Relaxed structures from a DFT study of BuSH adsorbed on bare β-Mo2N(001)

They can include metastable forms and reference structures, such as a clean host or a free molecule. Learned potentials proposed many of the starting structures, and made any amorphous part.

A slab (C4H10Mo64N32S), relaxed in rev-vdW-DF2 with the first 48 atoms held:
111
Lattice="12.0456 0 0 0 12.0456 0 0 0 27.0702" pbc="T T F"
Mo 3.012 0 5.013
Mo 9.034 0 5.013
Mo 0 3.012 5.013
Mo 6.023 3.012 5.013
Mo 3.012 6.023 5.013
Mo 9.034 6.023 5.013
Mo 0 9.034 5.013
Mo 6.023 9.034 5.013
N 4.517 1.506 5.124
N 10.54 1.506 5.124
N 1.506 4.517 5.124
N 7.529 4.517 5.124
N 4.517 7.529 5.124
N 10.54 7.529 5.124
N 1.506 10.54 5.124
N 7.529 10.54 5.124
Mo 0 0 5.235
Mo 6.023 0 5.235
Mo 3.012 3.012 5.235
Mo 9.034 3.012 5.235
Mo 0 6.023 5.235
Mo 6.023 6.023 5.235
Mo 3.012 9.034 5.235
Mo 9.034 9.034 5.235
Mo 1.506 1.506 6.993
Mo 7.529 1.506 6.993
Mo 4.517 4.517 6.993
Mo 10.54 4.517 6.993
Mo 1.506 7.529 6.993
Mo 7.529 7.529 6.993
Mo 4.517 10.54 6.993
Mo 10.54 10.54 6.993
N 3.012 0 7.103
N 9.034 0 7.103
N 0 3.012 7.103
N 6.023 3.012 7.103
N 3.012 6.023 7.103
N 9.034 6.023 7.103
N 0 9.034 7.103
N 6.023 9.034 7.103
Mo 4.517 1.506 7.215
Mo 10.54 1.506 7.215
Mo 1.506 4.517 7.215
Mo 7.529 4.517 7.215
Mo 4.517 7.529 7.215
Mo 10.54 7.529 7.215
Mo 1.506 10.54 7.215
Mo 7.529 10.54 7.215
N 1.504 1.512 9.107
N 7.527 1.499 9.109
N 4.519 4.517 9.1
N 10.546 4.515 9.107
N 1.506 7.53 9.1
N 7.529 7.521 9.092
N 4.511 10.54 9.089
N 10.532 10.539 9.109
Mo 12.038 0.007 9.208
Mo 3.011 3.023 9.209
Mo 9.04 3.003 9.21
Mo 0.013 6.023 9.208
Mo 6.024 6.026 9.196
Mo 3.017 9.033 9.19
Mo 9.019 9.029 9.218
Mo 6.018 12.03 9.216
Mo 3.012 -0.001 9.321
Mo 9.047 0.012 9.325
Mo 6.024 3.008 9.327
Mo 12.044 3.009 9.331
Mo 2.981 5.992 9.276
Mo 9.035 6.022 9.318
Mo 6.032 9.046 9.279
Mo 12.042 9.035 9.326
Mo 4.516 1.512 11.02
Mo 10.535 1.5 11.014
Mo 1.508 4.52 11.032
Mo 7.526 4.504 11.016
Mo 10.546 7.528 11.016
Mo 1.496 10.54 11.017
Mo 7.491 10.506 11.046
Mo 1.512 1.48 11.099
Mo 7.545 1.545 11.103
Mo 4.47 4.507 11.098
Mo 10.517 4.524 11.099
Mo 1.498 7.483 11.098
Mo 4.562 7.575 11.065
Mo 7.49 7.629 11.117
Mo 4.604 10.507 11.119
Mo 10.585 10.555 11.103
N 6.055 5.971 11.31
N 2.962 9.067 11.307
N -0.001 0.021 11.403
N 6.034 0.064 11.357
N 2.989 2.989 11.39
N 9.055 3.009 11.407
N 12.024 6.003 11.391
H 3.057 6.068 11.372
N 9.1 9.05 11.361
S 5.975 8.99 12.66
H 7.889 7.032 13.694
H 6.994 4.703 13.877
H 5.362 6.614 14.142
C 5.877 8.669 14.509
H 8.618 4.821 14.601
C 7.575 5.158 14.702
C 7.47 6.678 14.659
C 6.036 7.186 14.809
H 4.893 9.057 14.805
H 6.664 9.283 14.972
H 8.105 7.133 15.439
H 7.174 4.748 15.642
H 5.681 6.996 15.838

A slab (C4H10Mo64N32S), relaxed in vdW-DF2 with the first 48 atoms held:
111
Lattice="12.3616 0 0 0 12.3616 0 0 0 27.7803" pbc="T T F"
Mo 3.091 0 5.144
Mo 9.271 0 5.144
Mo 0 3.091 5.144
Mo 6.181 3.091 5.144
Mo 3.091 6.181 5.144
Mo 9.271 6.181 5.144
Mo 0 9.271 5.144
Mo 6.181 9.271 5.144
N 4.635 1.545 5.259
N 10.817 1.545 5.259
N 1.545 4.635 5.259
N 7.726 4.635 5.259
N 4.635 7.726 5.259
N 10.817 7.726 5.259
N 1.545 10.817 5.259
N 7.726 10.817 5.259
Mo 0 0 5.372
Mo 6.181 0 5.372
Mo 3.091 3.091 5.372
Mo 9.271 3.091 5.372
Mo 0 6.181 5.372
Mo 6.181 6.181 5.372
Mo 3.091 9.271 5.372
Mo 9.271 9.271 5.372
Mo 1.545 1.545 7.177
Mo 7.726 1.545 7.177
Mo 4.635 4.635 7.177
Mo 10.817 4.635 7.177
Mo 1.545 7.726 7.177
Mo 7.726 7.726 7.177
Mo 4.635 10.817 7.177
Mo 10.817 10.817 7.177
N 3.091 0 7.29
N 9.271 0 7.29
N 0 3.091 7.29
N 6.181 3.091 7.29
N 3.091 6.181 7.29
N 9.271 6.181 7.29
N 0 9.271 7.29
N 6.181 9.271 7.29
Mo 4.635 1.545 7.404
Mo 10.817 1.545 7.404
Mo 1.545 4.635 7.404
Mo 7.726 4.635 7.404
Mo 4.635 7.726 7.404
Mo 10.817 7.726 7.404
Mo 1.545 10.817 7.404
Mo 7.726 10.817 7.404
N 4.639 4.636 9.346
N 1.546 7.73 9.346
N 7.726 7.71 9.338
N 4.621 10.816 9.338
N 7.721 1.534 9.37
N 1.549 1.553 9.367
N 10.825 4.638 9.367
Mo 6.174 6.184 9.412
Mo 3.095 9.264 9.412
N 10.805 10.812 9.37
Mo 12.357 0.01 9.461
Mo 3.096 3.105 9.464
Mo 9.282 3.084 9.462
Mo 3.037 6.127 9.547
Mo 0.015 6.185 9.463
Mo 9.252 9.253 9.479
Mo 6.164 12.342 9.479
Mo 9.289 0.018 9.619
Mo 6.184 3.087 9.613
Mo 12.358 3.086 9.624
Mo 9.268 6.19 9.616
Mo 6.202 9.295 9.55
Mo 12.358 9.274 9.614
Mo 3.098 12.355 9.619
Mo 10.813 1.541 11.322
Mo 4.644 1.553 11.33
Mo 1.533 4.624 11.334
Mo 7.707 4.634 11.317
Mo 10.825 7.733 11.328
Mo 1.547 10.799 11.32
Mo 7.73 10.824 11.326
Mo 1.552 1.501 11.413
Mo 7.752 1.616 11.416
Mo 4.555 4.601 11.401
Mo 10.773 4.644 11.413
Mo 1.516 7.647 11.4
Mo 4.688 7.776 11.354
Mo 7.697 7.888 11.426
Mo 4.782 10.788 11.429
Mo 10.887 10.842 11.415
N 6.222 6.127 11.557
N 3.04 9.31 11.56
N 0.004 0.025 11.722
N 6.221 0.077 11.681
N 3.052 3.051 11.707
N 9.297 3.094 11.725
N 12.324 6.145 11.707
H 3.19 6.275 11.678
N 9.352 9.316 11.683
S 6.041 9.114 13.127
H 8.053 7.223 14.361
H 7.406 4.812 14.621
H 5.558 6.593 14.583
C 5.789 8.702 14.981
H 4.747 8.958 15.174
C 7.595 6.879 15.296
C 6.092 7.232 15.297
H 8.924 5.151 15.459
C 7.854 5.37 15.451
H 6.438 9.387 15.528
H 8.094 7.43 16.102
H 5.671 7.006 16.286
H 7.421 4.985 16.379
